Relaxed point defects in Cd2ZnO3 (Cmc21)

Each is one defect in a periodic cell, named by the atoms that it adds and removes. Nearby atoms may have rearranged, and its site needn't be the most stable one. Unless it was free, the lattice is the bulk crystal's, which may come from another functional.

One interstitial O atom (Cd24O37Zn12, charge -2), relaxed in r2SCAN:
73
Lattice="10.547 0 0 0 0 10.9121 5.2735 -9.1171 5.4561" pbc="T T T"
O 10.566 -0.911 2.004
O 6.87 -1.029 2.151
O 3.624 -1.155 2.293
Cd 1.698 -2.135 2.7
Zn 5.305 -2.074 2.716
Cd 8.781 -1.963 2.686
O 10.531 -5.206 4.593
O 3.728 -4.947 4.663
O 5.335 -2.213 4.682
O 9.027 -7.977 4.93
O 8.958 -1.951 4.916
O 6.92 -4.994 4.979
O 1.636 -2.076 4.956
Cd 7.032 -7.175 5.338
Cd 8.877 -4.101 5.415
Zn 5.252 -4.041 5.412
Cd 3.573 -1.125 5.4
Cd 7.023 -1.037 5.415
Zn 10.727 -6.955 5.546
Cd 14.036 -7.044 5.545
Zn 10.596 -1.033 5.493
Cd 12.314 -4.162 5.56
O 12.433 -6.043 6.612
O 5.178 -3.921 7.392
O 10.222 -6.988 7.502
O 10.515 -0.782 7.451
O 6.852 -7.192 7.554
O 8.893 -4.156 7.64
O 6.925 -1.153 7.635
O 3.728 -1.043 7.617
Cd 12.165 -7.936 8.053
O 14.291 -7.301 8.114
Zn 10.569 -5.158 8.121
Cd 3.39 -5.078 8.086
Cd 6.935 -5.07 8.079
O 12.04 -3.84 8.131
Zn 5.383 -8.25 8.247
Zn 5.285 -2.113 8.154
Cd 8.876 -2.042 8.156
Cd 8.659 -8.154 8.302
Cd 1.762 -1.728 8.253
O 10.472 -5.293 10.121
O 5.272 -2.208 10.123
O 5.479 -8.367 10.223
O 12.133 -8.058 10.331
O 6.882 -5.015 10.324
O 3.639 -4.976 10.363
O 8.968 -1.969 10.389
O 8.883 -8.077 10.512
O 1.686 -1.753 10.491
Cd 14.162 -7.179 10.592
Cd 12.21 -3.992 10.606
Zn 5.257 -4.028 10.845
Cd 7.01 -1.061 10.826
Zn 10.546 -7.071 10.871
Cd 8.819 -4.112 10.857
Zn 10.533 -0.915 10.946
Cd 3.672 -0.961 10.979
Cd 7.002 -7.08 11.054
O 10.584 -6.904 12.829
O 5.312 -3.857 12.815
O 14.215 -7.176 12.869
O 12.121 -4.161 12.865
O 8.886 -4.111 13.085
O 6.908 -7.169 13.283
Cd 3.515 -5.045 13.397
Cd 12.317 -8.081 13.498
Cd 8.934 -8.037 13.644
Zn 10.549 -5.091 13.566
Zn 5.186 -8.086 13.66
Cd 6.961 -4.992 13.674
O 5.158 -8.212 15.647
O 12.16 -8.12 15.675
